Relaxed structures: RaCa2Sb2

Films of RaCa2Sb2 were cut with (11-20) or (10-11) faces. Each has the bulk's composition, and bare surfaces. Indices refer to the conventional cell of the ordered crystal (P-3m1). The in-plane lattice was held at the bulk's, and all atoms relaxed.

RaCa2Sb2 (P-3m1), relaxed in PBEsol (our DFT code):
{"group": "P-3m1", "cell": {"a": 5.167, "c": 8.442}, "sites": [["Ca", "2d", "1/3", "2/3", 0.3657], ["Ra", "1a", 0, 0, 0], ["Sb", "2d", "1/3", "2/3", 0.744]]}

RaCa2Sb2 (P-3m1), relaxed in N12 (VASP):
{"group": "P-3m1", "cell": {"a": 5.169, "c": 8.497}, "sites": [["Ca", "2d", "1/3", "2/3", 0.368], ["Ra", "1a", 0, 0, 0], ["Sb", "2d", "1/3", "2/3", 0.7424]]}

The (11-20) surface of RaCa2Sb2 (P-3m1), 10.3 Å film, relaxed in HSE06 (our DFT code):
20
Lattice="8.5802 0 0 0 9.0446 0 0 0 20.7504" pbc="T T F"
Sb 2.254 1.567 6.503
Sb 6.326 7.477 6.503
Ca 5.352 1.371 6.568
Ca 3.228 7.673 6.568
Ra 0 4.522 6.688
Ra 0 0 8.936
Sb 6.393 3.023 9.013
Sb 2.188 6.021 9.013
Ca 3.133 3.002 9.09
Ca 5.447 6.043 9.09
Sb 2.188 1.499 11.738
Ca 5.447 1.52 11.66
Ca 3.133 7.524 11.66
Sb 6.393 7.545 11.738
Ra 0 4.522 11.815
Ra 0 0 14.062
Sb 6.326 2.955 14.247
Ca 3.228 3.151 14.182
Ca 5.352 5.894 14.182
Sb 2.254 6.09 14.247

The (11-20) surface of RaCa2Sb2 (P-3m1), 10.3 Å film, relaxed in PBEsol (our DFT code):
20
Lattice="8.4422 0 0 0 8.9496 0 0 0 20.7504" pbc="T T F"
Sb 2.207 1.552 6.547
Sb 6.235 7.398 6.547
Ca 5.277 1.364 6.593
Ca 3.165 7.586 6.593
Ra 0 4.475 6.715
Ra 0 0 8.962
Sb 6.305 2.99 9.029
Sb 2.138 5.96 9.029
Ca 3.081 2.972 9.109
Ca 5.361 5.978 9.109
Ca 5.361 1.503 11.642
Ca 3.081 7.447 11.642
Sb 2.138 1.485 11.721
Sb 6.305 7.465 11.721
Ra 0 4.475 11.788
Ra 0 0 14.035
Sb 6.235 2.923 14.203
Ca 3.165 3.111 14.158
Ca 5.277 5.838 14.158
Sb 2.207 6.027 14.203

The (11-20) surface of RaCa2Sb2 (P-3m1), 10.3 Å film, relaxed in r2SCAN (our DFT code):
20
Lattice="8.6076 0 0 0 9.0407 0 0 0 20.7504" pbc="T T F"
Sb 2.274 1.563 6.517
Sb 6.333 7.478 6.517
Ca 5.364 1.374 6.567
Ca 3.243 7.667 6.567
Ra 0 4.52 6.68
Ra 0 0 8.942
Sb 6.402 3.02 9.014
Sb 2.206 6.02 9.014
Ca 3.149 3.005 9.094
Ca 5.458 6.036 9.094
Sb 2.206 1.5 11.736
Ca 5.458 1.515 11.656
Ca 3.149 7.525 11.656
Sb 6.402 7.541 11.736
Ra 0 4.52 11.809
Ra 0 0 14.07
Sb 6.333 2.957 14.233
Ca 3.243 3.147 14.183
Ca 5.364 5.894 14.183
Sb 2.274 6.083 14.233

The (11-20) surface of RaCa2Sb2 (P-3m1), 10.3 Å film, relaxed in N12 (VASP):
20
Lattice="8.4967 0 0 0 8.9531 0 0 0 20.7504" pbc="T T F"
Sb 2.235 1.558 6.52
Sb 6.262 7.395 6.52
Ca 5.294 1.345 6.634
Ca 3.203 7.608 6.634
Ra 0 4.477 6.72
Ra 0 0 8.951
Sb 6.335 3 9.034
Sb 2.161 5.953 9.034
Ca 3.114 2.962 9.097
Ca 5.382 5.991 9.097
Sb 2.161 1.477 11.716
Ca 5.382 1.514 11.653
Ca 3.114 7.439 11.653
Sb 6.335 7.476 11.716
Ra 0 4.477 11.8
Ra 0 0 14.031
Ca 3.203 3.132 14.116
Ca 5.294 5.821 14.116
Sb 6.262 2.918 14.23
Sb 2.235 6.035 14.23

The (10-11) surface of RaCa2Sb2 (P-3m1), 11.9 Å film, relaxed in HSE06 (our DFT code):
15
Lattice="5.2219 0 0 -2.6109 9.6991 0 0 0 23.2869" pbc="T T F"
Ca 0 7.612 6.665
Sb 2.611 9.147 7.309
Ra 2.611 2.202 7.686
Sb 0 4.783 7.953
Ca 2.611 6.271 8.911
Ca 0 0.042 10.414
Sb 2.611 1.586 11.276
Ra 0 4.254 11.643
Sb 2.611 6.922 12.011
Ca 0 8.467 12.872
Ca 2.611 2.238 14.376
Sb 0 3.726 15.334
Ra 2.611 6.307 15.601
Sb 0 9.061 15.978
Ca 0 0.896 16.622

The (10-11) surface of RaCa2Sb2 (P-3m1), 11.9 Å film, relaxed in PBEsol (our DFT code):
15
Lattice="5.167 0 0 -2.5835 9.5548 0 0 0 23.2869" pbc="T T F"
Ca 0 7.471 6.711
Sb 2.584 8.997 7.36
Ra 2.584 2.144 7.723
Sb 0 4.68 8.004
Ca 2.584 6.161 8.949
Ca 0 0.04 10.428
Sb 2.584 1.575 11.271
Ra 0 4.191 11.643
Sb 2.584 6.807 12.015
Ca 0 8.342 12.858
Ca 2.584 2.221 14.338
Sb 0 3.702 15.283
Ra 2.584 6.238 15.564
Sb 0 8.94 15.927
Ca 0 0.91 16.576

The (10-11) surface of RaCa2Sb2 (P-3m1), 11.9 Å film, relaxed in r2SCAN (our DFT code):
15
Lattice="5.2196 0 0 -2.6098 9.7223 0 0 0 23.2869" pbc="T T F"
Ca 0 7.637 6.661
Sb 2.61 9.165 7.317
Ra 2.61 2.212 7.677
Sb 0 4.814 7.953
Ca 2.61 6.298 8.908
Ca 0 0.041 10.418
Sb 2.61 1.581 11.282
Ra 0 4.264 11.643
Sb 2.61 6.948 12.005
Ca 0 8.488 12.869
Ca 2.61 2.231 14.379
Sb 0 3.715 15.334
Ra 2.61 6.317 15.609
Sb 0 9.086 15.97
Ca 0 0.892 16.626

The (10-11) surface of RaCa2Sb2 (P-3m1), 11.9 Å film, relaxed in N12 (VASP):
15
Lattice="5.1691 0 0 -2.5845 9.6038 0 0 0 23.2869" pbc="T T F"
Ca 0 7.53 6.754
Sb 2.585 9.054 7.347
Ra 2.585 2.176 7.726
Sb 0 4.726 7.986
Ca 2.585 6.215 8.941
Ca 0 0.028 10.427
Sb 2.585 1.568 11.275
Ra 0 4.212 11.643
Sb 2.585 6.857 12.012
Ca 0 8.397 12.86
Ca 2.585 2.21 14.346
Sb 0 3.699 15.301
Ra 2.585 6.249 15.561
Sb 0 8.975 15.94
Ca 0 0.895 16.533
